Relaxed point defects in Ga4SnSb2S (I-42m)

Each is one defect in a periodic cell, named by the atoms that it adds and removes. Nearby atoms may have rearranged, and its site needn't be the most stable one. Unless it was free, the lattice is the bulk crystal's, which may come from another functional.

One Sn vacancy (Ga24S6Sb12Sn5, charge -3, atomic moments summing to 0.5 μB), loosely relaxed in r2SCAN+rVV10:
47
Lattice="2.9845 -8.9536 -5.9552 2.9845 8.9536 -5.9552 8.9536 -2.9845 5.9552" pbc="T T T"
Sb 5.843 2.861 -9.118
Sb 5.926 -3.037 -8.981
Sb 8.813 -0.086 -9.049
Ga 10.526 -1.467 -7.527
Ga 4.454 4.581 -7.535
Ga 7.356 -4.58 -7.396
Ga 4.492 -1.461 -7.434
Ga 7.38 1.447 -7.436
S 5.923 -6.011 -5.978
Sn 8.974 -3.024 -6.018
S 5.966 -0.015 -6.002
S 11.886 -0.022 -6.015
Sn 8.892 2.986 -5.905
Ga 13.401 -1.697 -4.964
Ga 4.33 7.384 -4.803
Ga 7.329 -7.453 -4.555
Ga 10.471 -4.656 -4.561
Ga 4.492 -4.574 -4.566
Ga 7.452 -1.426 -4.578
Ga 4.574 1.463 -4.59
Ga 7.446 4.658 -4.468
Ga 10.598 1.684 -4.32
Sb 11.933 -3.013 -3.088
Sb 8.881 -6.02 -2.972
Sb 5.963 -2.998 -3.023
Sb 3.013 0.036 -3.045
Sb 8.967 0.044 -2.962
Sb 5.995 2.983 -2.972
Sb 9.141 5.753 -2.758
Sb 11.825 3.472 -2.577
Ga 10.34 -7.607 -1.452
Ga 4.364 -1.587 -1.472
Ga 10.391 -1.597 -1.465
Ga 7.478 -4.439 -1.407
Ga 1.458 1.381 -1.346
Ga 7.497 1.527 -1.339
Ga 11.813 5.637 -0.443
S 2.953 -3.03 -0.077
Sn 11.924 0.01 -0.057
Sn 11.871 -5.995 -0.031
S 8.938 -3.008 -0.028
Sn 5.912 -0.076 0.004
S 8.873 2.881 0.079
Ga 10.28 1.49 1.408
Ga 10.349 -4.454 1.464
Ga 7.407 -1.654 1.486
Sb 8.933 -0.098 2.985

One Sn vacancy (Ga24S6Sb12Sn5, charge +1, atomic moments summing to 0.6 μB), relaxed in r2SCAN+rVV10:
47
Lattice="2.9845 -8.9536 -5.9552 2.9845 8.9536 -5.9552 8.9536 -2.9845 5.9552" pbc="T T T"
Sb 8.734 -0.141 -9.179
Sb 5.816 2.765 -9.19
Sb 5.945 -2.973 -8.918
Ga 10.432 -1.458 -7.514
Ga 7.353 1.397 -7.496
Ga 4.518 4.46 -7.49
Ga 4.504 -1.43 -7.365
Ga 7.438 -4.49 -7.348
S 5.961 -0.006 -5.971
S 11.835 -0.026 -6.04
Sn 8.915 2.947 -6.026
S 6.006 -5.899 -5.881
Sn 9 -2.97 -5.905
Sn 2.98 2.998 -5.935
Ga 13.266 -1.793 -4.984
Ga 4.215 7.295 -4.948
Ga 4.597 1.447 -4.551
Ga 7.363 -7.476 -4.49
Ga 10.503 -4.617 -4.485
Ga 4.447 -4.544 -4.481
Ga 7.379 -1.41 -4.544
Ga 10.488 1.51 -4.451
Ga 7.477 4.517 -4.459
Sb 8.899 -6.008 -2.957
Sb 5.949 -2.986 -2.986
Sb 11.927 -3.008 -2.996
Sb 3.037 -0.039 -2.977
Sb 8.945 0.014 -2.949
Sb 5.991 2.989 -2.926
Sb 11.896 3.178 -2.807
Sb 9.132 5.887 -2.819
Ga 1.982 1.979 -1.728
Ga 7.507 -4.406 -1.425
Ga 4.447 -1.59 -1.356
Ga 10.399 -1.538 -1.417
Ga 10.297 -7.529 -1.344
Ga 7.62 1.629 -1.344
Ga 10.921 4.89 -0.587
S 2.986 -3.064 -0.084
Sn 11.885 -5.962 0.028
S 8.958 -2.975 -0.023
Sn 6.012 0.022 0.027
S 9.069 3.073 0.106
Ga 10.319 -4.39 1.431
Ga 7.508 -1.637 1.43
Ga 10.349 1.551 1.487
Sb 8.863 -0.008 3.027

One Ga vacancy (Ga23S6Sb12Sn6, charge -3), loosely relaxed in r2SCAN+rVV10:
47
Lattice="2.9845 -8.9536 -5.9552 2.9845 8.9536 -5.9552 8.9536 -2.9845 5.9552" pbc="T T T"
Sn 5.953 -0.003 -11.795
Sb 6.007 -2.93 -8.913
Sb 8.779 0.283 -8.664
Sb 6.232 2.809 -8.651
Ga 10.467 -1.368 -7.513
Ga 4.605 4.515 -7.507
Ga 7.397 -4.561 -7.373
Ga 4.548 -1.431 -7.289
Sn 8.709 2.727 -6.431
Sn 8.962 -2.951 -6.002
Sn 3.032 3.003 -5.99
S 5.96 -5.971 -5.926
Sn 2.971 -3.023 -5.921
S 5.903 -0.048 -5.87
Ga 10.392 1.483 -4.739
Ga 7.48 4.429 -4.743
Ga 7.342 -1.425 -4.565
Ga 10.535 -4.482 -4.546
Ga 4.535 1.375 -4.541
Ga 7.363 -7.467 -4.449
Ga 4.463 -4.594 -4.431
Ga 13.481 -1.271 -4.422
Ga 4.7 7.518 -4.431
Sb 8.975 -5.931 -2.998
Sb 5.996 -2.999 -2.969
Sb 11.995 -2.957 -2.957
Sb 8.953 0.004 -3.02
Sb 5.979 2.999 -3.02
Sb 11.863 2.953 -3.033
Sb 8.933 5.919 -3.044
Sb 2.96 0.007 -2.934
Ga 10.354 -7.52 -1.416
Ga 4.422 -1.583 -1.416
Ga 10.394 -1.538 -1.434
Ga 1.523 1.549 -1.355
Ga 7.514 1.551 -1.445
Ga 10.411 4.445 -1.407
Ga 7.502 -4.458 -1.35
S 8.946 -8.97 -0.043
S 2.978 -2.983 -0.033
S 8.976 -2.961 0.01
Sn 5.959 0.008 0.012
S 8.965 2.995 -0.004
Ga 10.375 -4.421 1.442
Ga 7.537 -1.55 1.426
Ga 10.442 1.577 1.419
Sb 8.974 0.022 2.991

One Ga vacancy (Ga23S6Sb12Sn6, charge -2, atomic moments summing to 0.6 μB), loosely relaxed in r2SCAN+rVV10:
47
Lattice="2.9845 -8.9536 -5.9552 2.9845 8.9536 -5.9552 8.9536 -2.9845 5.9552" pbc="T T T"
Sb 5.999 -2.925 -8.899
Sb 6.209 2.756 -8.724
Ga 10.434 -1.364 -7.465
Ga 4.604 4.48 -7.458
Ga 7.42 -4.546 -7.387
Ga 4.551 -1.425 -7.269
Sn 8.777 2.712 -6.383
S 5.981 -5.95 -5.956
Sn 8.951 -2.953 -5.969
Sn 3.019 2.968 -5.967
Sn 2.972 -3.027 -5.914
Sn 14.887 -2.952 -5.902
S 5.924 -0.048 -5.868
Ga 7.424 4.432 -4.754
Ga 10.406 1.436 -4.69
Ga 10.573 -4.473 -4.556
Ga 7.406 -7.392 -4.496
Ga 7.324 -1.433 -4.536
Ga 13.441 -1.293 -4.461
Ga 4.535 1.347 -4.536
Ga 4.478 -4.609 -4.445
Ga 4.615 7.586 -4.394
Sb 9.011 -5.912 -3.013
Sb 5.981 -3.018 -2.954
Sb 8.941 -0.022 -2.994
Sb 11.877 2.931 -3.027
Sb 5.978 2.977 -3.03
Sb 12.002 -2.957 -2.948
Sb 2.96 -0.009 -2.933
Sb 5.869 -8.558 -2.714
Ga 10.364 -7.521 -1.422
Ga 7.525 -4.461 -1.368
Ga 4.407 -1.593 -1.413
Ga 10.387 -1.561 -1.424
Ga 1.545 1.565 -1.379
Ga 7.516 1.556 -1.442
Ga 10.401 4.433 -1.43
S 8.935 -8.962 -0.052
S 2.953 -2.962 -0.009
S 8.968 -2.983 0.017
Sn 5.953 -0.002 -0.001
S 8.975 3 -0.01
Ga 10.371 -4.433 1.448
Ga 7.537 -1.544 1.422
Ga 10.445 1.588 1.414
Sb 5.918 -3.026 2.885
Sb 8.979 0.026 2.98

One interstitial S atom (Ga24S7Sb12Sn6, charge -2), loosely relaxed in r2SCAN+rVV10:
49
Lattice="2.9845 -8.9536 -5.9552 2.9845 8.9536 -5.9552 8.9536 -2.9845 5.9552" pbc="T T T"
Sb 8.92 -0.101 -8.93
Sb 5.87 2.92 -8.939
Sb 6.052 -3.103 -8.736
Ga 10.531 -1.522 -7.358
Ga 4.675 -1.378 -7.357
Ga 7.428 1.45 -7.408
Ga 4.484 4.593 -7.406
Ga 7.415 -4.682 -7.186
Sn 3.103 -2.974 -6.062
S 11.917 -0.092 -5.967
Sn 9.054 -3.139 -5.891
S 6.021 0.038 -5.935
S 5.946 -6.04 -5.805
Sn 8.807 2.961 -5.765
Ga 7.437 -1.515 -4.614
Ga 13.266 -1.518 -4.593
Ga 10.543 1.318 -4.615
Ga 4.462 1.471 -4.645
Ga 4.468 -4.551 -4.47
Ga 7.23 4.604 -4.488
Ga 4.468 7.234 -4.487
Ga 7.433 -7.406 -4.412
S 11.247 -6.699 -4.082
Ga 10.307 -4.592 -4.119
Sb 8.939 -0.041 -3.056
Sb 5.941 -2.953 -2.955
Sb 3.026 -0.017 -3
Sb 5.825 2.992 -3.024
Sb 11.938 -2.983 -2.853
Sb 8.583 -5.906 -2.59
Ga 10.459 4.523 -1.878
Ga 10.659 -7.316 -1.849
Ga 7.687 1.786 -1.675
Ga 10.365 -1.491 -1.408
Ga 4.532 -1.419 -1.38
Ga 7.259 -4.266 -1.126
Ga 1.701 1.236 -1.11
S 9.062 3.265 -0.681
S 2.978 -2.926 -0.07
Sn 6.146 0.303 -0.069
S 8.956 -2.928 0.009
Sn 11.822 0.124 0.022
Sn 11.831 5.743 0.039
Ga 10.497 -4.403 1.274
Ga 7.607 -1.361 1.329
Ga 10.382 1.331 1.847
Sb 9.05 -5.983 2.744
Sb 5.952 -2.825 2.735
Sb 9.06 -0.42 3.314

One interstitial S atom (Ga24S7Sb12Sn6, charge -1, atomic moments summing to 0.6 μB), loosely relaxed in r2SCAN+rVV10:
49
Lattice="2.9845 -8.9536 -5.9552 2.9845 8.9536 -5.9552 8.9536 -2.9845 5.9552" pbc="T T T"
Sb 8.885 -0.05 -8.942
Sb 5.866 2.979 -8.922
Sb 6.011 -3.096 -8.803
Ga 10.477 -1.461 -7.361
Ga 4.618 -1.4 -7.393
Ga 7.379 1.45 -7.41
Ga 4.443 4.595 -7.369
Ga 7.46 -4.593 -7.255
Sn 3.064 -2.974 -6.025
S 6.025 -0.011 -5.954
S 11.878 -0.02 -5.957
Sn 9.052 -3.092 -5.868
Sn 8.856 2.971 -5.873
S 6.001 -5.973 -5.819
Ga 7.433 -1.494 -4.556
Ga 13.282 -1.426 -4.589
Ga 4.542 1.413 -4.633
Ga 10.497 1.372 -4.574
Ga 7.267 4.587 -4.557
Ga 10.618 -4.73 -4.514
Ga 4.487 -4.526 -4.47
Ga 4.46 7.285 -4.524
Ga 7.426 -7.388 -4.403
S 11.294 -6.942 -3.949
Sb 11.945 -3.027 -2.975
Sb 3.043 -0.01 -2.995
Sb 8.922 -0.001 -2.998
Sb 5.874 3.003 -3.042
Sb 5.925 -2.935 -2.933
Sb 8.725 -5.819 -2.773
Ga 10.379 4.604 -1.795
Ga 10.498 -7.403 -1.639
Ga 7.634 1.785 -1.569
Ga 10.358 -1.574 -1.469
Ga 4.498 -1.431 -1.347
Ga 7.351 -4.289 -1.241
Ga 1.823 1.321 -1.108
S 9.026 3.303 -0.517
S 2.946 -2.929 -0.056
S 8.961 -2.955 0.009
Sn 11.864 -0.025 -0.001
Sn 6.111 0.261 -0.02
Sn 11.848 5.875 0.002
Ga 10.457 -4.421 1.344
Ga 7.589 -1.42 1.332
Ga 10.446 1.187 1.837
Sb 5.879 -2.814 2.748
Sb 8.966 -5.944 2.847
Sb 8.954 -0.476 3.397

One interstitial Sb atom (Ga24S6Sb13Sn6, charge +1), loosely relaxed in r2SCAN+rVV10:
49
Lattice="2.9845 -8.9536 -5.9552 2.9845 8.9536 -5.9552 8.9536 -2.9845 5.9552" pbc="T T T"
Sb 5.995 -2.912 -9.015
Sb 6.03 2.943 -8.853
Ga 7.371 -4.52 -7.483
Ga 4.511 -1.535 -7.366
Ga 10.447 -1.429 -7.429
Ga 4.62 4.552 -7.39
Ga 7.351 1.327 -7.271
S 5.812 -5.847 -6.14
Sn 3.054 2.947 -6.054
Sn 8.863 -2.94 -6.029
S 5.889 -0.083 -5.895
Sn 8.951 2.868 -5.888
Sn 3.069 -2.99 -5.743
S 11.719 -0.15 -5.504
Ga 7.207 -7.272 -4.796
Ga 10.603 -4.395 -4.739
Ga 7.421 4.565 -4.605
Ga 4.555 7.509 -4.598
Ga 7.354 -1.468 -4.48
Ga 4.496 1.405 -4.504
Ga 4.602 -4.618 -4.449
Ga 13.347 -1.468 -4.334
Ga 10.392 1.403 -4.275
Sb 8.919 -5.825 -3.357
Sb 5.946 -8.85 -3.014
Sb 5.972 3.011 -3.034
Sb 9.52 -8.517 -2.908
Sb 6.015 -3.087 -2.883
Sb 11.905 -3.067 -2.905
Sb 2.936 0.017 -2.908
Sb 11.95 2.979 -2.906
Sb 8.84 -0.067 -2.823
Ga 4.381 -1.618 -1.464
Ga 1.401 1.644 -1.489
Ga 10.412 4.496 -1.463
Ga 7.576 -4.656 -1.427
Ga 10.363 -1.627 -1.392
Ga 7.463 1.621 -1.401
Ga 10.288 -7.662 -0.658
S 9.041 -3.23 -0.107
Sn 5.883 0.017 -0.087
S 8.97 3.063 -0.113
Sn 11.864 -11.83 0.015
S 2.98 -2.955 0.002
Ga 7.591 -1.716 1.066
Ga 10.543 1.722 1.153
Ga 10.385 -4.431 1.492
Sb 9.213 -0.1 2.448
Sb 6.001 -2.953 2.899

One interstitial Sb atom (Ga24S6Sb13Sn6, charge +3), relaxed in r2SCAN+rVV10:
49
Lattice="2.9845 -8.9536 -5.9552 2.9845 8.9536 -5.9552 8.9536 -2.9845 5.9552" pbc="T T T"
Sb 5.922 2.9 -9.002
Sb 5.943 -3.018 -8.883
Sb 8.933 -0.02 -8.928
Ga 7.412 -4.576 -7.39
Ga 10.478 -1.45 -7.391
Ga 4.602 -1.352 -7.379
Ga 7.448 1.456 -7.381
Ga 4.299 4.391 -7.253
S 6.082 -6.104 -6.032
Sn 8.964 -3.034 -5.973
S 6.003 0.049 -5.995
S 11.88 -0.033 -5.97
Sn 8.906 3.035 -5.942
S 5.889 5.965 -5.901
Sn 2.99 8.911 -5.921
Ga 4.712 -4.741 -4.683
Ga 13.285 -1.47 -4.623
Ga 7.454 -1.374 -4.647
Ga 4.628 1.448 -4.588
Ga 10.47 1.41 -4.626
Ga 7.423 -7.431 -4.468
Ga 10.52 -4.565 -4.536
Ga 7.348 4.572 -4.538
Ga 4.51 7.363 -4.482
Sb 3.004 -3.022 -3.058
Sb 6.078 -2.997 -3.094
Sb 11.923 -2.997 -2.969
Sb 8.95 0.024 -3.013
Sb 3.03 0.05 -3.031
Sb 5.981 2.983 -2.977
Sb 8.922 5.958 -2.976
Sb 8.977 -5.968 -2.941
Ga 10.333 -1.564 -1.487
Ga 10.316 -7.602 -1.377
Ga 7.502 -4.452 -1.417
Ga 1.541 1.497 -1.388
Ga 7.572 1.59 -1.445
Ga 10.345 4.451 -1.379
Ga 4.612 -1.421 -1.297
Sn 11.971 -6.001 -0.074
S 8.856 -2.917 -0.091
S 8.966 2.986 0.001
Sn 11.757 -0.127 0.14
Sn 6.129 0.098 0.13
Ga 10.258 -4.252 1.267
Ga 7.548 -1.585 1.495
Ga 10.315 1.595 1.474
Sb 8.857 -5.934 2.891
Sb 8.964 -0.015 3.048

One interstitial Sb atom (Ga24S6Sb13Sn6, charge -1), relaxed in r2SCAN+rVV10:
49
Lattice="2.9845 -8.9536 -5.9552 2.9845 8.9536 -5.9552 8.9536 -2.9845 5.9552" pbc="T T T"
Sb 8.999 -0.034 -8.906
Sb 5.954 2.93 -8.888
Sb 6.231 -2.979 -8.597
Ga 10.513 -1.558 -7.351
Ga 4.597 -1.425 -7.316
Ga 7.429 1.394 -7.341
Ga 4.517 4.52 -7.347
Ga 7.519 -4.69 -7.096
Sn 3.031 -3.02 -5.971
S 5.924 5.97 -5.962
S 6.04 -0.08 -5.905
S 11.935 -0.075 -5.911
Sn 2.962 2.968 -5.908
S 5.948 -6.033 -5.81
Sn 9.182 -3.211 -5.769
Sn 8.828 2.948 -5.764
Ga 4.442 1.253 -4.7
Ga 7.443 -1.636 -4.603
Ga 7.501 -7.388 -4.458
Ga 4.524 -4.548 -4.453
Ga 13.333 -1.503 -4.481
Ga 10.523 1.359 -4.54
Ga 4.548 7.327 -4.467
Ga 7.283 4.588 -4.449
Ga 10.519 -4.557 -3.969
Sb 5.616 3.023 -3.19
Sb 8.933 -0.114 -3.09
Sb 5.913 -2.953 -2.902
Sb 2.949 -0.009 -2.929
Sb 8.758 -5.932 -2.652
Sb 11.948 -2.849 -2.693
Ga 7.398 1.637 -1.988
Ga 10.497 4.577 -1.804
Ga 10.337 -7.562 -1.34
Ga 4.395 -1.493 -1.316
Ga 10.242 -1.459 -1.277
Ga 7.305 -4.367 -1.198
Ga 1.533 1.441 -1.224
S 8.535 3.548 -1.212
Sn 6.072 0.235 -0.172
S 8.903 -2.974 0.052
Sn 11.86 5.813 0.074
Sb 8.56 2.29 0.925
Ga 7.605 -1.309 1.265
Ga 10.458 -4.417 1.374
Ga 10.794 1.438 1.848
Sb 6.014 -2.764 2.734
Sb 9.04 -6.018 2.876
Sb 8.999 -0.069 3.163

One interstitial Sb atom (Ga24S6Sb13Sn6, charge -3), loosely relaxed in r2SCAN+rVV10:
49
Lattice="2.9845 -8.9536 -5.9552 2.9845 8.9536 -5.9552 8.9536 -2.9845 5.9552" pbc="T T T"
Sb 5.949 -3.014 -9.037
Ga 7.483 -4.504 -7.493
Ga 4.556 4.527 -7.523
Ga 4.639 -1.385 -7.43
Ga 7.794 1.301 -7.225
Ga 9.921 -0.359 -6.29
S 5.949 -5.809 -6.096
Sn 3.148 -2.949 -5.986
Sn 8.978 -2.945 -5.999
S 6.029 0.056 -5.979
S 5.835 5.989 -6.032
Ga 7.438 -7.269 -4.861
Ga 4.302 7.364 -4.82
Ga 7.311 4.569 -4.658
Ga 10.545 -4.561 -4.615
Ga 4.499 1.41 -4.627
Ga 4.587 -4.518 -4.48
Ga 7.302 -1.484 -4.536
Ga 13.662 -1.36 -4.47
Ga 10.472 1.446 -4.503
Sb 5.775 -8.837 -3.491
Sb 12.079 -2.981 -3.121
Sb 9.028 -6.024 -3.018
Sb 3.019 -0.039 -3.021
Sb 8.916 -0.015 -2.987
Sb 5.989 2.858 -3.04
Sb 5.963 -2.96 -2.853
Sb 3.245 -6.035 -2.804
Sb 8.325 -9.545 -2.584
Sb 7.947 5.611 -2.339
Ga 10.51 -1.575 -1.592
Ga 1.602 1.662 -1.59
Ga 10.276 4.639 -1.648
Ga 7.717 -4.376 -1.492
Ga 10.624 -7.546 -1.443
Ga 4.39 -1.531 -1.316
Ga 7.481 1.425 -1.325
S 9.224 -3.041 -0.188
Sn 11.953 0.021 -0.114
S 8.96 2.987 -0.061
Sn 6.117 -5.786 0.041
Sn 6.094 -0.262 0.231
S 9.539 -8.585 0.455
Ga 10.449 -4.47 1.329
Ga 10.327 1.508 1.316
Ga 7.366 -2.398 1.599
Sb 8.87 -0.138 2.753
Sb 8.92 -5.893 2.95
Sn 8.913 -2.844 5.731

One interstitial Sb atom (Ga24S6Sb13Sn6, charge +2, atomic moments summing to 0.6 μB), loosely relaxed in r2SCAN+rVV10:
49
Lattice="2.9845 -8.9536 -5.9552 2.9845 8.9536 -5.9552 8.9536 -2.9845 5.9552" pbc="T T T"
Sb 5.999 -2.911 -9.021
Sb 6.014 2.948 -8.863
Ga 7.37 -4.519 -7.497
Ga 4.51 -1.535 -7.384
Ga 10.499 -1.383 -7.449
Ga 4.618 4.55 -7.38
Ga 7.33 1.337 -7.286
S 5.816 -5.84 -6.157
Sn 8.877 -2.923 -6.072
Sn 3.05 2.935 -6.047
S 5.886 -0.084 -5.917
Sn 8.943 2.864 -5.898
S 5.967 5.976 -5.939
Sn 3.065 -2.998 -5.764
S 11.676 -0.174 -5.493
Ga 7.161 -7.236 -4.783
Ga 10.622 -4.363 -4.762
Ga 7.408 4.534 -4.584
Ga 4.556 7.494 -4.61
Ga 7.363 -1.447 -4.521
Ga 4.505 1.393 -4.512
Ga 4.6 -4.62 -4.448
Ga 13.347 -1.477 -4.343
Ga 10.359 1.408 -4.261
Sb 8.889 -5.774 -3.405
Sb 5.938 -8.854 -3.025
Sb 5.965 2.98 -3.011
Sb 9.532 -8.465 -2.934
Sb 6.028 -3.063 -2.913
Sb 11.903 -3.06 -2.908
Sb 2.952 0.006 -2.911
Sb 11.949 2.964 -2.905
Sb 8.795 -0.068 -2.803
Ga 1.421 1.631 -1.502
Ga 10.428 4.489 -1.463
Ga 7.555 -4.64 -1.438
Ga 4.385 -1.623 -1.421
Ga 10.353 -1.621 -1.401
Ga 7.471 1.643 -1.343
Ga 10.243 -7.688 -0.601
S 9.047 -3.239 -0.116
S 8.986 3.072 -0.099
Sn 11.877 -11.827 0.009
Sn 5.917 -0.004 0.015
Ga 7.646 -1.768 1.114
Ga 10.555 1.727 1.153
Ga 10.386 -4.447 1.497
Sb 9.226 -0.1 2.445
Sb 6.006 -2.972 2.897

One interstitial Sb atom (Ga24S6Sb13Sn6, charge -2, atomic moments summing to 0.5 μB), loosely relaxed in r2SCAN+rVV10:
49
Lattice="2.9845 -8.9536 -5.9552 2.9845 8.9536 -5.9552 8.9536 -2.9845 5.9552" pbc="T T T"
Sb 5.959 -3.02 -9.063
Ga 7.431 -4.545 -7.516
Ga 4.522 4.57 -7.49
Ga 4.652 -1.397 -7.448
Ga 7.698 1.375 -7.279
Ga 9.942 -0.329 -6.264
S 5.925 -5.832 -6.121
Sn 8.98 -3.041 -6.037
Sn 3.156 -2.937 -5.988
S 6.062 0.019 -6.004
S 5.9 5.954 -6.032
Ga 7.44 -7.274 -4.876
Ga 4.351 7.333 -4.837
Ga 10.559 -4.584 -4.596
Ga 7.398 -1.464 -4.562
Ga 4.529 1.374 -4.64
Ga 7.303 4.49 -4.616
Ga 4.601 -4.514 -4.511
Ga 13.657 -1.36 -4.46
Ga 10.555 1.444 -4.429
Sb 5.733 -8.796 -3.492
Sb 12.079 -2.987 -3.118
Sb 9.007 -6.019 -3.01
Sb 3.007 -0.033 -3.037
Sb 8.952 -0.013 -2.967
Sb 5.965 2.818 -3.013
Sb 6.001 -2.957 -2.91
Sb 3.196 -5.96 -2.821
Sb 8.299 -9.447 -2.608
Sb 7.935 5.722 -2.376
Ga 10.507 -1.606 -1.57
Ga 1.579 1.65 -1.603
Ga 10.214 4.666 -1.58
Ga 7.677 -4.384 -1.473
Ga 10.623 -7.506 -1.442
Ga 4.404 -1.527 -1.37
Ga 7.471 1.409 -1.306
S 9.198 -3.052 -0.183
Sn 11.97 -0.007 -0.112
S 8.953 2.955 -0.054
Sn 6.139 -5.861 0.07
Sn 6.083 -0.284 0.22
S 9.543 -8.57 0.457
Ga 10.441 -4.464 1.323
Ga 10.342 1.477 1.321
Ga 7.403 -2.347 1.627
Sb 8.854 -0.122 2.77
Sb 8.9 -5.819 2.991
Sn 8.921 -2.862 5.751

One interstitial Sb atom (Ga24S6Sb13Sn6, charge -4, atomic moments summing to 0.5 μB), loosely relaxed in r2SCAN+rVV10:
49
Lattice="2.9845 -8.9536 -5.9552 2.9845 8.9536 -5.9552 8.9536 -2.9845 5.9552" pbc="T T T"
Sb 5.973 -2.906 -9.046
Sb 6.18 2.807 -8.797
Ga 4.518 4.49 -7.563
Ga 7.436 -4.474 -7.515
Ga 4.629 -1.308 -7.409
Ga 7.766 1.265 -7.187
Ga 9.553 -0.434 -6.424
S 6.049 -5.841 -6.068
Sn 3.271 -2.976 -5.995
S 5.855 5.875 -6.002
Sn 8.818 -2.956 -5.906
S 5.881 0.085 -5.874
Ga 4.341 7.346 -4.929
Ga 7.588 -7.359 -4.793
Ga 10.495 1.276 -4.765
Ga 10.449 -4.566 -4.553
Ga 13.648 -1.489 -4.574
Ga 4.616 -4.61 -4.469
Ga 7.223 -1.418 -4.463
Ga 4.369 1.391 -4.536
Ga 7.35 4.58 -4.464
Sb 5.74 -8.8 -3.586
Sb 12.016 -2.954 -3.107
Sb 8.88 0.072 -3.007
Sb 5.923 2.822 -2.985
Sb 8.993 -6.021 -2.898
Sb 2.957 -0.093 -2.916
Sb 5.949 -3.002 -2.836
Sb 8.231 -9.621 -2.524
Sb 8.088 5.525 -2.145
Ga 10.465 -1.488 -1.593
Ga 10.652 -7.512 -1.41
Ga 7.68 -4.346 -1.361
Ga 1.645 1.65 -1.418
Ga 4.369 -1.634 -1.289
Ga 7.458 1.418 -1.261
S 9.327 -3.053 -0.15
Sn 11.91 0.063 -0.067
S 8.808 2.943 0.042
Sn 6.059 -5.765 0.081
Sn 6.141 -0.375 0.177
S 9.703 -8.58 0.442
Ga 10.315 1.63 1.319
Ga 10.529 -4.607 1.37
Ga 7.773 -2.04 1.522
Sb 8.839 -5.983 2.833
Sb 9.045 -0.024 2.871
Ga 7.648 -3.704 3.373
Sn 8.862 -2.963 5.573

One interstitial Sn atom (Ga24S6Sb12Sn7, charge +2), relaxed in r2SCAN+rVV10:
49
Lattice="2.9845 -8.9536 -5.9552 2.9845 8.9536 -5.9552 8.9536 -2.9845 5.9552" pbc="T T T"
Sb 6.043 -3.013 -8.893
Ga 10.489 -1.45 -7.489
Ga 4.599 4.574 -7.469
Ga 7.367 -4.673 -7.373
Ga 7.419 1.434 -7.415
Ga 4.63 -1.335 -7.227
Sn 8.769 -2.861 -6.149
Sn 3.154 2.844 -6.144
S 5.962 -6.017 -5.963
Sn 2.948 -3.019 -5.877
S 11.831 -0.12 -5.921
S 6.039 0.062 -5.899
Sn 8.932 2.956 -5.949
Ga 7.409 -7.445 -4.59
Ga 4.588 -4.596 -4.556
Ga 10.263 -4.307 -4.634
Ga 13.388 -1.468 -4.574
Ga 7.372 4.548 -4.579
Ga 4.531 7.399 -4.596
Ga 7.385 -1.412 -4.512
Ga 4.572 1.41 -4.523
Ga 10.483 1.388 -4.544
Sb 5.95 -8.95 -3.029
Sb 3.001 -5.991 -3.028
Sn 11.923 -5.991 -2.99
Sb 8.852 -5.949 -2.953
Sb 5.944 -2.988 -2.987
Sb 11.908 -2.931 -2.951
Sb 2.974 -0.004 -3.001
Sb 8.945 -0.006 -2.966
Sb 5.98 2.986 -2.996
Sb 11.918 2.956 -3.011
Sb 8.947 5.933 -3.013
Ga 10.327 4.333 -1.457
Ga 7.461 -4.381 -1.375
Ga 4.374 -1.575 -1.442
Ga 10.3 -1.572 -1.391
Ga 1.564 1.486 -1.382
Ga 7.542 1.58 -1.439
Ga 10.24 -7.662 -1.3
Sn 5.968 -0.004 -0.08
Sn 11.88 5.896 -0.056
S 2.969 -2.992 -0.029
S 8.921 -2.983 0.004
S 8.939 2.968 -0.038
Ga 10.325 -4.38 1.422
Ga 7.467 -1.559 1.375
Ga 10.648 1.299 1.353
Sb 8.951 -0.097 2.997

One interstitial Sn atom (Ga24S6Sb12Sn7, charge +4), relaxed in r2SCAN+rVV10:
49
Lattice="2.9845 -8.9536 -5.9552 2.9845 8.9536 -5.9552 8.9536 -2.9845 5.9552" pbc="T T T"
Sb 5.932 2.981 -8.963
Sb 6.056 -2.971 -8.926
Sb 8.93 -0.069 -8.947
Ga 10.503 -1.516 -7.426
Ga 7.421 1.44 -7.447
Ga 4.573 4.615 -7.428
Ga 7.382 -4.669 -7.348
Ga 4.722 -1.284 -7.263
Sn 3.136 2.879 -6.065
S 5.951 -6.037 -5.951
Sn 8.808 -2.926 -6.021
Sn 8.94 2.952 -5.976
S 11.791 -0.148 -5.886
S 6.069 0.083 -5.884
Ga 4.544 7.429 -4.66
Ga 7.405 -7.492 -4.583
Ga 4.59 -4.613 -4.568
Ga 10.42 -4.462 -4.629
Ga 13.387 -1.452 -4.587
Ga 7.37 4.553 -4.619
Ga 7.382 -1.398 -4.481
Ga 4.598 1.401 -4.502
Ga 10.467 1.393 -4.544
Sb 5.933 -3 -2.999
Sb 2.974 -0.016 -3.026
Sb 8.934 0.009 -2.951
Sb 5.99 3.006 -3.006
Sb 8.828 -6.022 -2.905
Sb 11.967 -2.91 -2.908
Sn 11.923 -6.021 -2.843
Ga 4.37 -1.579 -1.461
Ga 7.526 1.597 -1.451
Ga 10.365 4.362 -1.53
Ga 7.478 -4.352 -1.381
Ga 10.29 -1.539 -1.371
Ga 1.603 1.509 -1.409
Ga 10.179 -7.731 -1.269
Sn 5.959 -0.003 -0.111
S 8.981 2.977 -0.099
S 2.972 -2.977 -0.043
S 8.915 -2.968 -0.009
Sn 11.895 -6.012 0.062
Ga 7.44 -1.557 1.346
Ga 10.469 1.432 1.268
Ga 10.311 -4.353 1.377
Sb 8.958 -6.004 2.906
Sb 5.945 -3.02 2.914
Sb 8.889 -0.114 3.022
Sn 8.887 -3.017 5.855
